Relaxed surfaces of RuMgGa (I4mm)

Miller indices refer to the conventional cell with roughly a = 3.1 Å, c = 9.6 Å. A slab's termination, or an adsorbate's site, needn't be the most stable one. Unless it was free, the lattice is the bulk crystal's, which may come from another functional.

A (001) slab (2 Ga, 2 Mg and 2 Ru atoms), relaxed in RPBE with the first 3 atoms held:
6
Lattice="3.2396 0 0 0 3.2396 0 0 0 21.8506" pbc="T T F"
Mg 0 0 6
Ru 1.62 1.62 7.604
Ga 0 0 8.744
Mg 1.62 1.62 10.568
Ru 0 0 12.26
Ga 1.62 1.62 13.31

A (001) slab with CO added as an adsorbate (1 C, 8 Ga, 8 Mg, 1 O and 8 Ru atoms), relaxed in RPBE with the first 12 atoms held:
26
Lattice="6.4791 0 0 0 6.4791 0 0 0 21.8506" pbc="T T F"
Ga 1.62 1.62 6
Ga 4.859 1.62 6
Ga 1.62 4.859 6
Ga 4.859 4.859 6
Ru 0 0 7.048
Ru 3.24 0 7.048
Ru 0 3.24 7.048
Ru 3.24 3.24 7.048
Mg 1.62 1.62 8.744
Mg 4.859 1.62 8.744
Mg 1.62 4.859 8.744
Mg 4.859 4.859 8.744
Ga 0.027 0.027 10.551
Ga 3.213 0.027 10.551
Ga 0.027 3.213 10.552
Ga 3.213 3.213 10.552
Ru 4.859 1.62 11.705
Ru 1.62 4.859 11.705
Ru 4.859 4.86 11.701
Ru 1.62 1.62 12.274
Mg 3.353 3.353 13.346
Mg 6.366 3.353 13.346
Mg 3.353 6.365 13.346
Mg 6.366 6.365 13.346
C 1.62 1.618 14.12
O 1.62 1.619 15.334

A (001) slab (8 Ga, 8 Mg and 8 Ru atoms), relaxed in RPBE with the first 12 atoms held:
24
Lattice="6.4791 0 0 0 6.4791 0 0 0 21.8506" pbc="T T F"
Ga 1.62 1.62 6
Ga 4.859 1.62 6
Ga 1.62 4.859 6
Ga 4.859 4.859 6
Ru 0 0 7.048
Ru 3.24 0 7.048
Ru 0 3.24 7.048
Ru 3.24 3.24 7.048
Mg 1.62 1.62 8.744
Mg 4.859 1.62 8.744
Mg 1.62 4.859 8.744
Mg 4.859 4.859 8.744
Ga 0 0 10.548
Ga 3.24 0 10.548
Ga 0 3.24 10.549
Ga 3.24 3.24 10.549
Ru 1.62 1.62 11.71
Ru 4.859 1.62 11.709
Ru 1.62 4.859 11.709
Ru 4.859 4.86 11.71
Mg 0 0 13.308
Mg 3.239 0 13.308
Mg 0 3.239 13.308
Mg 3.24 3.239 13.308
